Relaxed crystal structures

SrZnTe2 (P42/mmc), relaxed in r2SCAN:
{"group": "P4_2/mmc", "cell": {"a": 4.187, "c": 14.191}, "sites": [["Sr", "2c", 0, 0.5, 0], ["Zn", "2e", 0, 0, 0.25], ["Te", "4i", 0, 0.5, 0.3659]]}

SrZnTe2 (P21/c), relaxed in r2SCAN:
{"group": "P2_1/c", "cell": {"a": 8.019, "b": 8.106, "c": 8.514, "beta": 97.62}, "sites": [["Sr", "4e", 0.3409, 0.0528, 0.223], ["Zn", "4e", 0.1001, 0.8152, -0.0973], ["Te", "4e", 0.0678, 0.3471, 0.3425], ["Te", "4e", 0.5887, 0.2587, 0.0139]]}

LaCuTe2 (P21/c), no spin, relaxed in r2SCAN:
{"group": "P2_1/c", "cell": {"a": 7.273, "b": 8.117, "c": 7.721, "beta": 95.85}, "sites": [["La", "4e", 0.3076, 0.0486, 0.1983], ["Cu", "4e", 0.0611, 0.6496, 0.0488], ["Te", "4e", 0.0964, 0.3872, 0.276], ["Te", "4e", 0.5918, 0.28, -0.0035]]}

SrZnTe2 (Pnma), relaxed in r2SCAN:
{"group": "Pnma", "cell": {"a": 7.961, "b": 4.536, "c": 15.087}, "sites": [["Sr", "4c", 0.2665, 0.75, 0.4682], ["Zn", "4c", 0.7836, 0.25, 0.3041], ["Te", "4c", 0.8883, 0.75, 0.3893], ["Te", "4c", 0.4527, 0.25, 0.3462]]}

SrZnTe2 (P3m1), relaxed in r2SCAN:
{"group": "P3m1", "cell": {"a": 4.552, "c": 7.576}, "sites": [["Sr", "1a", 0, 0, 0.015], ["Zn", "1b", "1/3", "2/3", 0.58], ["Te", "1b", "1/3", "2/3", 0.2464], ["Te", "1c", "2/3", "1/3", 0.7136]]}

SrZnTe2 (Pmn21), relaxed in r2SCAN:
{"group": "Pmn2_1", "cell": {"a": 4.457, "b": 91.436, "c": 6.498}, "sites": [["Sr", "2a", 0, 0.0135, 0.4951], ["Sr", "2a", 0, -0.0403, 0.4951], ["Sr", "2a", 0, 0.0673, 0.4951], ["Sr", "2a", 0, -0.0941, 0.4952], ["Sr", "2a", 0, 0.1211, 0.4952], ["Sr", "2a", 0, -0.1479, 0.4953], ["Sr", "2a", 0, 0.175, 0.4954], ["Sr", "2a", 0, -0.2016, 0.4954], ["Sr", "2a", 0, 0.229, 0.4946], ["Sr", "2a", 0, -0.255, 0.5], ["Te", "2a", 0, 0.0134, -0.0049], ["Te", "2a", 0, -0.0404, -0.0049], ["Te", "2a", 0, 0.0673, -0.0049], ["Te", "2a", 0, -0.0942, -0.0048], ["Te", "2a", 0, 0.121, -0.0048], ["Te", "2a", 0, -0.148, -0.0047], ["Te", "2a", 0, 0.1748, -0.0046], ["Te", "2a", 0, -0.2019, -0.0045], ["Te", "2a", 0, 0.2284, -0.0049], ["Te", "2a", 0, -0.2555, 0.0058], ["Te", "2a", 0, 0.2822, 0.1061], ["Te", "2a", 0, -0.3049, 0.1104], ["Te", "2a", 0, 0.3278, 0.1063], ["Te", "2a", 0, -0.3507, 0.1065], ["Te", "2a", 0, 0.3737, 0.1066], ["Te", "2a", 0, -0.3966, 0.1066], ["Te", "2a", 0, 0.4196, 0.1067], ["Te", "2a", 0, -0.4426, 0.1067], ["Te", "2a", 0, 0.4656, 0.1067], ["Te", "2a", 0, -0.4885, 0.1067], ["Zn", "2a", 0, -0.2824, 0.8582], ["Zn", "2a", 0, 0.3048, 0.8505], ["Zn", "2a", 0, -0.3277, 0.848], ["Zn", "2a", 0, 0.3508, 0.8494], ["Zn", "2a", 0, -0.3737, 0.8494], ["Zn", "2a", 0, 0.3967, 0.8494], ["Zn", "2a", 0, -0.4196, 0.8495], ["Zn", "2a", 0, 0.4426, 0.8495], ["Zn", "2a", 0, -0.4655, 0.8495], ["Zn", "2a", 0, 0.4885, 0.8495]]}

SrZnTe2 (Cc), relaxed in r2SCAN:
{"group": "Cc", "cell": {"a": 4.534, "b": 170.842, "c": 6.866, "beta": 90.09}, "sites": [["Zn", "4a", -0.0573, 0.007, -0.0044], ["Te", "4a", -0.057, 0.0077, 0.3773], ["Zn", "4a", 0.4434, 0.0146, 0.4956], ["Te", "4a", 0.4424, 0.0139, 0.8773], ["Zn", "4a", 0.4419, 0.0285, -0.0044], ["Te", "4a", 0.4441, 0.0293, 0.3773], ["Zn", "4a", -0.0553, 0.0361, 0.4956], ["Te", "4a", -0.0585, 0.0354, 0.8773], ["Zn", "4a", -0.0603, 0.0501, -0.0044], ["Te", "4a", -0.0527, 0.0508, 0.3773], ["Zn", "4a", 0.4486, 0.0577, 0.4955], ["Te", "4a", 0.439, 0.057, 0.8772], ["Zn", "4a", 0.4347, 0.0717, -0.0038], ["Te", "4a", 0.4572, 0.0724, 0.3774], ["Zn", "4a", -0.0394, 0.0793, 0.494], ["Te", "4a", -0.0672, 0.0785, 0.876], ["Zn", "4a", -0.0982, 0.093, 0.0008], ["Te", "4a", -0.0141, 0.094, 0.3783], ["Zn", "4a", 0.5, 0.1014, 0.5], ["Te", "4a", 0.3994, 0.1004, 0.8797], ["Te", "4a", 0.7139, 0.1158, 0.426], ["Sr", "4a", 0.793, 0.116, 0.9309], ["Te", "4a", 0.2714, 0.13, 0.931], ["Sr", "4a", 0.2306, 0.1298, 0.4317], ["Te", "4a", 0.7411, 0.144, 0.4308], ["Sr", "4a", 0.7601, 0.1441, 0.9309], ["Te", "4a", 0.2551, 0.1582, 0.9309], ["Sr", "4a", 0.2462, 0.1582, 0.4309], ["Te", "4a", 0.7485, 0.1723, 0.4309], ["Sr", "4a", 0.7526, 0.1723, 0.9309], ["Te", "4a", 0.2514, 0.1865, 0.931], ["Sr", "4a", 0.2495, 0.1864, 0.4309], ["Te", "4a", 0.7499, 0.2006, 0.4309], ["Sr", "4a", 0.7509, 0.2006, 0.9309], ["Te", "4a", 0.2505, 0.2147, 0.9309], ["Sr", "4a", 0.2502, 0.2147, 0.4309], ["Te", "4a", 0.7502, 0.2288, 0.4309], ["Sr", "4a", 0.7504, 0.2288, 0.9309], ["Te", "4a", 0.2503, 0.2429, 0.9309], ["Sr", "4a", 0.2503, 0.2429, 0.4309]]}

SrZnTe2 (P-421m), relaxed in r2SCAN:
{"group": "P-42_1m", "cell": {"a": 6.527, "c": 62.252}, "sites": [["Sr", "4e", 0.2304, 0.7304, 0.2568], ["Sr", "4e", 0.2429, 0.7429, 0.6903], ["Sr", "4e", 0.2482, 0.7482, 0.3645], ["Sr", "4e", 0.2495, 0.7495, 0.5814], ["Sr", "4e", 0.2498, 0.7498, 0.4729], ["Zn", "2a", 0, 0, 0], ["Zn", "2c", 0, 0.5, 0.0452], ["Zn", "2c", 0, 0.5, 0.1356], ["Zn", "2c", 0, 0.5, 0.7802], ["Zn", "2c", 0, 0.5, 0.8641], ["Zn", "2c", 0, 0.5, 0.9547], ["Zn", "4d", 0, 0, 0.0905], ["Zn", "4d", 0, 0, 0.1811], ["Te", "4e", 0.2293, 0.7293, 0.7454], ["Te", "4e", 0.2431, 0.7431, 0.3104], ["Te", "4e", 0.244, 0.744, 0.2037], ["Te", "4e", 0.2481, 0.7481, 0.6358], ["Te", "4e", 0.2494, 0.7494, 0.4187], ["Te", "4e", 0.2501, 0.7501, 0.0226], ["Te", "4e", 0.2504, 0.7504, 0.1131], ["Te", "4e", 0.2498, 0.7498, 0.5272], ["Te", "4e", 0.2501, 0.7501, 0.9321], ["Te", "4e", 0.2511, 0.7511, 0.8416]]}

SrZnTe2 (P212121), relaxed in r2SCAN:
{"group": "P2_12_12_1", "cell": {"a": 16.382, "b": 4.841, "c": 7.396}, "sites": [["Sr", "4a", 0.1352, 0.2253, 0.2672], ["Zn", "4a", -0.0729, 0.3475, 0.6572], ["Te", "4a", -0.201, 0.2274, 0.4859], ["Te", "4a", -0.0329, 0.204, -0.0146]]}

SrZnTe2 (I4/mcm), relaxed in r2SCAN:
{"group": "I4/mcm", "cell": {"a": 8.007, "c": 7.329}, "sites": [["Sr", "4a", 0, 0, 0.25], ["Zn", "4b", 0, 0.5, 0.25], ["Te", "8h", 0.1758, 0.6758, 0]]}

SrZnTe2 (Cc), no spin, relaxed in r2SCAN:
{"group": "Cc", "cell": {"a": 4.525, "b": 102.871, "c": 6.857, "beta": 90.14}, "sites": [["Zn", "4a", -0.0603, 0.0117, -0.0044], ["Te", "4a", -0.0555, 0.0127, 0.3775], ["Zn", "4a", 0.4462, 0.0242, 0.4955], ["Te", "4a", 0.4386, 0.0231, 0.8775], ["Zn", "4a", 0.4337, 0.0475, -0.0037], ["Te", "4a", 0.4558, 0.0486, 0.3777], ["Zn", "4a", -0.0404, 0.0602, 0.494], ["Te", "4a", -0.0684, 0.059, 0.8764], ["Zn", "4a", -0.0991, 0.083, 0.0011], ["Te", "4a", -0.0142, 0.0846, 0.3788], ["Zn", "4a", 0.5002, 0.097, 0.5004], ["Te", "4a", 0.3983, 0.0954, 0.8805], ["Te", "4a", 0.7194, 0.1208, 0.4261], ["Sr", "4a", 0.8, 0.1212, 0.9304], ["Te", "4a", 0.2783, 0.1443, 0.9309], ["Sr", "4a", 0.2368, 0.1441, 0.4317], ["Te", "4a", 0.7476, 0.1677, 0.4309], ["Sr", "4a", 0.767, 0.1679, 0.9309], ["Te", "4a", 0.2619, 0.1913, 0.9309], ["Sr", "4a", 0.2529, 0.1912, 0.4309], ["Te", "4a", 0.7555, 0.2147, 0.4309], ["Sr", "4a", 0.7593, 0.2148, 0.9309], ["Te", "4a", 0.2579, 0.2383, 0.9309], ["Sr", "4a", 0.2569, 0.2382, 0.4309]]}

SrZnTe2 (Pmn21), no spin, relaxed in r2SCAN:
{"group": "Pmn2_1", "cell": {"a": 4.458, "b": 54.934, "c": 6.505}, "sites": [["Sr", "2a", 0, 0.0224, 0.4953], ["Sr", "2a", 0, -0.067, 0.4953], ["Sr", "2a", 0, 0.1121, 0.4953], ["Sr", "2a", 0, -0.1564, 0.4952], ["Sr", "2a", 0, 0.2019, 0.4943], ["Sr", "2a", 0, -0.2452, 0.4996], ["Te", "2a", 0, 0.0223, -0.0047], ["Te", "2a", 0, -0.0672, -0.0047], ["Te", "2a", 0, 0.1118, -0.0047], ["Te", "2a", 0, -0.1569, -0.0048], ["Te", "2a", 0, 0.201, -0.0052], ["Te", "2a", 0, -0.2461, 0.0054], ["Te", "2a", 0, 0.2905, 0.1057], ["Te", "2a", 0, -0.3282, 0.1099], ["Te", "2a", 0, 0.3664, 0.1057], ["Te", "2a", 0, -0.4044, 0.1058], ["Te", "2a", 0, 0.4427, 0.1058], ["Te", "2a", 0, -0.4808, 0.1058], ["Zn", "2a", 0, -0.2909, 0.8577], ["Zn", "2a", 0, 0.328, 0.8499], ["Zn", "2a", 0, -0.3662, 0.8474], ["Zn", "2a", 0, 0.4045, 0.8486], ["Zn", "2a", 0, -0.4426, 0.8486], ["Zn", "2a", 0, 0.4809, 0.8487]]}

SrZnTe2 (Pmn21), relaxed in r2SCAN:
{"group": "Pmn2_1", "cell": {"a": 4.535, "b": 85.342, "c": 6.884}, "sites": [["Sr", "2a", 0, 0.0141, 0.0003], ["Sr", "2a", 0, 0.0707, 0.0003], ["Sr", "2a", 0, 0.1273, 0.0003], ["Sr", "2a", 0, 0.184, 0.0003], ["Sr", "2a", 0, 0.2411, 0.0011], ["Sr", "2a", 0, 0.7328, 0], ["Sr", "2a", 0, 0.7885, 0.0003], ["Sr", "2a", 0, 0.8447, 0.0003], ["Sr", "2a", 0, 0.9011, 0.0003], ["Sr", "2a", 0, 0.9576, 0.0003], ["Zn", "2a", 0, 0.2895, 0.0911], ["Zn", "2a", 0, 0.3215, 0.5785], ["Zn", "2a", 0, 0.3773, 0.0771], ["Zn", "2a", 0, 0.4066, 0.578], ["Zn", "2a", 0, 0.4642, 0.0775], ["Zn", "2a", 0, 0.4927, 0.5776], ["Zn", "2a", 0, 0.5504, 0.0777], ["Zn", "2a", 0, 0.5792, 0.5773], ["Zn", "2a", 0, 0.6361, 0.0782], ["Zn", "2a", 0, 0.6666, 0.5778], ["Te", "2a", 0, 0.0141, 0.5003], ["Te", "2a", 0, 0.0706, 0.5003], ["Te", "2a", 0, 0.1271, 0.5003], ["Te", "2a", 0, 0.1834, 0.5003], ["Te", "2a", 0, 0.2392, 0.5003], ["Te", "2a", 0, 0.2926, 0.4647], ["Te", "2a", 0, 0.3189, 0.959], ["Te", "2a", 0, 0.3773, 0.459], ["Te", "2a", 0, 0.4069, 0.9595], ["Te", "2a", 0, 0.4633, 0.4589], ["Te", "2a", 0, 0.4936, 0.959], ["Te", "2a", 0, 0.5497, 0.4591], ["Te", "2a", 0, 0.5798, 0.9589], ["Te", "2a", 0, 0.6368, 0.4598], ["Te", "2a", 0, 0.6653, 0.9591], ["Te", "2a", 0, 0.7289, 0.4938], ["Te", "2a", 0, 0.7875, 0.5002], ["Te", "2a", 0, 0.8444, 0.5003], ["Te", "2a", 0, 0.901, 0.5003], ["Te", "2a", 0, 0.9576, 0.5003]]}

SrZnTe2 (P21/m), relaxed in r2SCAN:
{"group": "P2_1/m", "cell": {"a": 6.883, "b": 4.544, "c": 51.36, "beta": 90.33}, "sites": [["Sr", "2e", 0.2395, 0.25, 0.2441], ["Sr", "2e", 0.2432, 0.25, 0.3366], ["Sr", "2e", 0.2471, 0.25, 0.43], ["Sr", "2e", 0.251, 0.25, 0.5237], ["Sr", "2e", 0.2549, 0.25, 0.6178], ["Sr", "2e", 0.2596, 0.25, 0.7125], ["Zn", "2e", 0.1541, 0.25, 0.0836], ["Zn", "2e", 0.3447, 0.25, 0.9387], ["Zn", "2e", 0.3532, 0.25, 0.7931], ["Zn", "2e", 0.657, 0.25, 0.1341], ["Zn", "2e", 0.8427, 0.25, 0.846], ["Zn", "2e", 0.8523, 0.25, 0.9867], ["Te", "2e", 0.2233, 0.25, 0.8419], ["Te", "2e", 0.2422, 0.25, 0.9884], ["Te", "2e", 0.2755, 0.25, 0.1321], ["Te", "2e", 0.7272, 0.25, 0.798], ["Te", "2e", 0.7269, 0.25, 0.9385], ["Te", "2e", 0.7432, 0.25, 0.3348], ["Te", "2e", 0.7454, 0.25, 0.2376], ["Te", "2e", 0.7471, 0.25, 0.4293], ["Te", "2e", 0.751, 0.25, 0.5232], ["Te", "2e", 0.7548, 0.25, 0.6167], ["Te", "2e", 0.7588, 0.25, 0.7094], ["Te", "2e", 0.7728, 0.25, 0.0846]]}
